Relaxed structures: Pt3NiAl2

In Pt3NiAl2, one Pt atom in 18 (next to 6 Al, 2 Ni and 4 Pt) was replaced by Ag or Ir. All runs used one cell of 36 atoms, in which the atoms and the lattice relaxed.

Pt3NiAl2 (C2/m), relaxed in r2SCAN (our DFT code):
{"group": "C2/m", "cell": {"a": 3.9, "b": 11.834, "c": 3.572, "beta": 90.01}, "sites": [["Al", "4g", 0, 0.3418, 0], ["Ni", "2a", 0, 0, 0], ["Pt", "2d", 0, 0.5, 0.5], ["Pt", "4h", 0, 0.1673, 0.5]]}

Pt3NiAl2 (started in C2/m), relaxed in PBEsol (our DFT code):
{"group": "Cmmm", "cell": {"a": 3.877, "b": 11.783, "c": 3.578}, "sites": [["Al", "4i", 0, 0.3423, 0], ["Ni", "2a", 0, 0, 0], ["Pt", "2c", 0, 0.5, 0.5], ["Pt", "4j", 0, 0.167, 0.5]]}

Pt3NiAl2 (started in C2/m), relaxed in SOGGA (VASP):
{"group": "Cmmm", "cell": {"a": 3.862, "b": 11.734, "c": 3.574}, "sites": [["Al", "4i", 0, 0.3419, 0], ["Ni", "2a", 0, 0, 0], ["Pt", "2c", 0, 0.5, 0.5], ["Pt", "4j", 0, 0.1668, 0.5]]}

Pt3NiAl2 (C2/m), relaxed in HSE06 (our DFT code):
{"group": "C2/m", "cell": {"a": 3.888, "b": 11.845, "c": 3.562, "beta": 90.01}, "sites": [["Al", "4g", 0, 0.3429, 0], ["Ni", "2a", 0, 0, 0], ["Pt", "2d", 0, 0.5, 0.5], ["Pt", "4h", 0, 0.1678, 0.5]]}

Ag substituting for Pt (next to 6 Al, 2 Ni and 4 Pt) in Pt3NiAl2 (C2/m), 1 in 18, relaxed in r2SCAN (our DFT code):
36
Lattice="-3.9053 0 7.1734 5.8571 -5.917 -0.0005 5.8571 5.917 -0.0005" pbc="T T T"
Al 5.859 -1.869 0.008
Al 9.759 -1.865 0.01
Ni 3.896 -0.007 0.001
Ni 7.814 -0.018 0.003
Pt 5.86 -3.934 1.79
Pt 3.865 -2.007 1.797
Pt 7.809 -1.966 1.793
Pt 1.952 -0.003 1.793
Pt 5.84 0.006 1.792
Pt 9.778 0.006 1.793
Ag 7.809 1.934 1.793
Pt 3.901 1.983 1.796
Pt 5.897 3.91 1.789
Al 3.965 -4.039 3.6
Al 5.86 -1.865 3.575
Al 1.952 -1.817 3.626
Ni 0.008 -0.007 3.585
Ni 3.899 0.007 3.595
Ni 7.804 -0.018 3.583
Al 1.963 1.868 3.594
Al 5.782 1.864 3.627
Al 3.902 4.048 3.578
Pt 1.956 -3.937 5.296
Pt 0 -1.979 5.38
Pt 3.909 -1.985 5.383
Pt -1.955 0.005 5.357
Pt 1.954 0.005 5.402
Pt 5.857 -0.013 5.379
Pt 0 1.977 5.38
Pt 1.947 3.932 5.377
Pt 3.9 1.98 5.463
Al -1.953 -1.817 7.134
Al 5.932 1.864 7.132
Ni 1.957 -5.91 7.164
Al -1.964 1.868 7.165
Al 1.891 1.878 7.16

Ag substituting for Pt (next to 6 Al, 2 Ni and 4 Pt) in Pt3NiAl2 (C2/m), 1 in 18, relaxed in PBEsol (our DFT code):
36
Lattice="-3.8817 0 7.1818 5.822 -5.8931 -0.0003 5.822 5.8931 -0.0003" pbc="T T T"
Al 5.824 -1.857 0.008
Al 9.701 -1.853 0.009
Ni 3.872 -0.006 0
Ni 7.768 -0.014 0.002
Pt 5.825 -3.921 1.793
Pt 3.845 -1.993 1.798
Pt 7.763 -1.955 1.795
Pt 1.941 -0.003 1.795
Pt 5.805 0.005 1.793
Pt 9.72 0.005 1.796
Ag 7.763 1.928 1.795
Pt 3.878 1.972 1.797
Pt 5.858 3.9 1.793
Al 3.935 -4.029 3.602
Al 5.824 -1.853 3.581
Al 1.941 -1.809 3.627
Ni 0.009 -0.006 3.591
Ni 3.876 0.006 3.598
Ni 7.757 -0.014 3.587
Al 1.95 1.856 3.597
Al 5.756 1.851 3.625
Al 3.88 4.036 3.582
Pt 1.945 -3.925 5.316
Pt 0 -1.972 5.386
Pt 3.884 -1.972 5.389
Pt -1.942 0.005 5.365
Pt 1.941 0.005 5.408
Pt 5.822 -0.012 5.386
Pt 0 1.97 5.386
Pt 1.937 3.921 5.383
Pt 3.876 1.969 5.456
Al -1.941 -1.809 7.145
Al 5.888 1.851 7.146
Ni 1.946 -5.887 7.174
Al -1.95 1.856 7.175
Al 1.886 1.864 7.17

Ag substituting for Pt (next to 6 Al, 2 Ni and 4 Pt) in Pt3NiAl2 (C2/m), 1 in 18, relaxed in SOGGA (VASP):
36
Lattice="-3.8664 0 7.1724 5.799 -5.8676 -0.0003 5.799 5.8676 -0.0003" pbc="T T T"
Al 5.8 -1.855 0.007
Al 9.663 -1.85 0.008
Ni 3.857 -0.006 -0.001
Ni 7.737 -0.012 0.002
Pt 5.802 -3.907 1.793
Pt 3.832 -1.98 1.795
Pt 7.732 -1.944 1.793
Pt 1.933 -0.002 1.793
Pt 5.783 0.004 1.79
Pt 9.68 0.004 1.795
Ag 7.732 1.92 1.793
Pt 3.863 1.96 1.793
Pt 5.833 3.888 1.791
Al 3.916 -4.008 3.598
Al 1.933 -1.808 3.621
Al 5.801 -1.85 3.577
Ni 0.008 -0.006 3.587
Ni 3.861 0.005 3.592
Ni 7.727 -0.012 3.583
Al 5.738 1.847 3.618
Al 1.941 1.852 3.592
Al 3.864 4.012 3.579
Pt 1.937 -3.91 5.316
Pt 0 -1.959 5.379
Pt 3.87 -1.961 5.382
Pt -1.935 0.004 5.359
Pt 1.934 0.004 5.399
Pt 5.799 -0.01 5.379
Pt 0 1.957 5.379
Pt 3.861 1.958 5.442
Pt 1.929 3.907 5.376
Al -1.934 -1.808 7.137
Al 5.859 1.847 7.14
Ni 1.937 -5.862 7.166
Al -1.942 1.852 7.167
Al 1.883 1.86 7.16

Ag substituting for Pt (next to 6 Al, 2 Ni and 4 Pt) in Pt3NiAl2 (C2/m), 1 in 18, relaxed in HSE06 (our DFT code):
36
Lattice="-3.894 0 7.161 5.8394 -5.9225 -0.0009 5.8394 5.9225 -0.0009" pbc="T T T"
Al 5.842 -1.854 0.011
Al 9.727 -1.852 0.01
Ni 3.883 -0.008 0.002
Ni 7.79 -0.017 0.002
Pt 5.84 -3.93 1.787
Pt 3.85 -2.016 1.796
Pt 7.786 -1.977 1.789
Pt 1.946 -0.003 1.79
Pt 5.819 0.005 1.79
Pt 9.752 0.005 1.788
Ag 7.786 1.934 1.789
Pt 3.892 1.993 1.792
Pt 5.882 3.906 1.783
Al 3.959 -4.057 3.594
Al 5.845 -1.852 3.568
Al 1.944 -1.798 3.623
Ni 0.009 -0.008 3.577
Ni 3.885 0.008 3.588
Ni 7.781 -0.017 3.576
Al 1.957 1.855 3.587
Al 5.757 1.852 3.624
Al 3.889 4.068 3.568
Pt 1.95 -3.933 5.287
Pt -1.951 0.005 5.346
Pt -0.001 -1.985 5.37
Pt 3.898 -1.996 5.367
Pt 1.949 0.005 5.395
Pt 5.839 -0.014 5.369
Pt -0.001 1.981 5.37
Pt 1.94 3.926 5.373
Pt 3.888 1.99 5.453
Al -1.946 -1.798 7.117
Al 1.879 1.865 7.146
Al 5.92 1.852 7.115
Ni 1.952 -5.915 7.152
Al -1.958 1.855 7.154

Ir substituting for Pt (next to 6 Al, 2 Ni and 4 Pt) in Pt3NiAl2 (C2/m), 1 in 18, relaxed in r2SCAN (our DFT code):
36
Lattice="-3.9056 0 7.1083 5.8579 -5.9237 -0.0002 5.8579 5.9237 -0.0002" pbc="T T T"
Al 1.949 -1.909 0.023
Al 5.854 -1.871 0.001
Ni 3.911 0.001 0.003
Ni 7.807 0.016 0.005
Al 1.955 1.879 0.002
Al 5.888 1.876 0.01
Al 9.731 1.884 0.021
Ni 5.856 5.917 0.003
Pt 5.858 -3.944 1.779
Pt 3.917 -1.977 1.776
Pt 7.81 -1.986 1.777
Pt 1.953 0 1.777
Pt 5.862 0 1.779
Pt 9.759 0 1.775
Pt 3.905 1.98 1.775
Ir 7.81 1.981 1.777
Pt 5.846 3.946 1.778
Al 3.875 -4.048 3.543
Al 1.956 -1.909 3.531
Ni 7.813 0.016 3.549
Al 5.89 1.884 3.533
Al 5.85 -1.875 3.556
Ni -0.006 0.001 3.551
Ni 3.907 -0.007 3.551
Al 1.95 1.879 3.552
Al 3.909 4.053 3.553
Pt 0 -1.98 5.331
Pt 3.905 -1.978 5.346
Pt -1.952 -0.003 5.344
Pt 1.951 -0.003 5.319
Pt 5.858 0.007 5.331
Pt 0 1.982 5.331
Pt 3.908 1.982 5.305
Pt 1.953 3.946 5.316
Pt 1.949 -3.941 5.357
Al 5.865 -1.875 7.106

Ir substituting for Pt (next to 6 Al, 2 Ni and 4 Pt) in Pt3NiAl2 (C2/m), 1 in 18, relaxed in PBEsol (our DFT code):
36
Lattice="-3.884 0 7.1216 5.8254 -5.8966 -0.0003 5.8254 5.8966 -0.0003" pbc="T T T"
Al 1.938 -1.892 0.02
Al 5.822 -1.857 0.001
Al 9.717 -1.861 -0.001
Ni 3.889 0.001 0.003
Ni 7.765 0.015 0.005
Al 1.944 1.865 0.002
Al 5.854 1.862 0.009
Al 9.679 1.869 0.019
Ni 5.823 5.89 0.003
Pt 5.825 -3.929 1.782
Pt 3.894 -1.966 1.778
Pt 7.767 -1.975 1.78
Pt 1.942 0 1.78
Pt 5.83 0 1.782
Pt 9.705 0 1.778
Pt 3.884 1.968 1.779
Ir 7.767 1.97 1.78
Pt 5.815 3.931 1.782
Al 1.946 -1.892 3.541
Al 5.856 1.869 3.541
Al 3.855 -4.035 3.551
Al 5.818 -1.861 3.561
Ni -0.005 0.001 3.558
Ni 3.886 -0.007 3.558
Ni 7.77 0.015 3.555
Al 1.939 1.865 3.558
Al 3.887 4.039 3.559
Pt 0 -1.969 5.341
Pt 1.941 -0.003 5.33
Pt 5.825 0.007 5.341
Pt 0 1.97 5.341
Pt 3.886 1.971 5.316
Pt 1.941 3.93 5.327
Pt 1.939 -3.926 5.366
Pt 3.883 -1.967 5.355
Pt -1.941 -0.003 5.352

Ir substituting for Pt (next to 6 Al, 2 Ni and 4 Pt) in Pt3NiAl2 (C2/m), 1 in 18, relaxed in SOGGA (VASP):
36
Lattice="-3.8688 0 7.1123 5.8027 -5.8735 -0.0002 5.8027 5.8735 -0.0002" pbc="T T T"
Al 1.931 -1.886 0.019
Al 5.799 -1.854 0.002
Al 9.678 -1.857 -0.001
Ni 3.873 0.001 0.003
Ni 7.734 0.013 0.005
Al 1.936 1.861 0.002
Al 5.828 1.859 0.009
Al 9.644 1.866 0.018
Ni 5.801 5.868 0.002
Pt 5.802 -3.916 1.78
Pt 3.878 -1.955 1.777
Pt 7.737 -1.965 1.778
Pt 1.934 0 1.778
Pt 5.806 0 1.78
Pt 9.667 0 1.776
Pt 3.869 1.958 1.776
Ir 7.737 1.958 1.778
Pt 5.793 3.919 1.779
Al 3.843 -4.015 3.546
Al 1.937 -1.886 3.537
Al 5.83 1.866 3.537
Al 5.796 -1.857 3.556
Ni -0.005 0.001 3.553
Ni 3.87 -0.005 3.553
Ni 7.739 0.013 3.55
Al 1.932 1.861 3.554
Al 3.872 4.019 3.554
Pt 0 -1.959 5.334
Pt 3.868 -1.956 5.346
Pt -1.934 -0.003 5.344
Pt 1.933 -0.003 5.324
Pt 5.802 0.007 5.334
Pt 0 1.959 5.334
Pt 3.871 1.96 5.313
Pt 1.934 3.917 5.321
Pt 1.932 -3.913 5.355

Ir substituting for Pt (next to 6 Al, 2 Ni and 4 Pt) in Pt3NiAl2 (C2/m), 1 in 18, relaxed in HSE06 (our DFT code):
36
Lattice="-3.895 0 7.0838 5.8427 -5.9294 0.0001 5.8427 5.9294 0.0001" pbc="T T T"
Al 1.943 -1.906 0.027
Al 5.839 -1.861 0
Ni 3.9 0.001 0.003
Ni 7.787 0.017 0.004
Al 1.95 1.869 0.003
Al 5.877 1.867 0.012
Al 9.701 1.875 0.025
Ni 5.842 5.921 0.003
Pt 5.845 -3.942 1.773
Pt 3.914 -1.985 1.77
Pt 7.79 -1.993 1.771
Pt 1.948 -0.003 1.771
Pt 5.848 0.001 1.772
Pt 9.732 0.001 1.77
Pt 3.893 1.987 1.769
Ir 7.79 1.995 1.771
Pt 5.824 3.944 1.772
Al 3.861 -4.063 3.53
Al 1.952 -1.906 3.515
Al 5.835 -1.864 3.545
Ni -0.005 0.001 3.539
Ni 3.896 -0.008 3.539
Ni 7.794 0.017 3.539
Al 1.945 1.869 3.539
Al 5.879 1.875 3.517
Al 3.899 4.068 3.542
Pt 1.944 -3.938 5.343
Pt 0 -1.989 5.313
Pt 3.895 -1.985 5.33
Pt -1.945 -0.004 5.327
Pt 1.945 -0.004 5.299
Pt 5.843 0.008 5.313
Pt 0 1.992 5.313
Pt 3.898 1.991 5.283
Pt 1.948 3.944 5.296
Al 5.85 -1.864 7.081
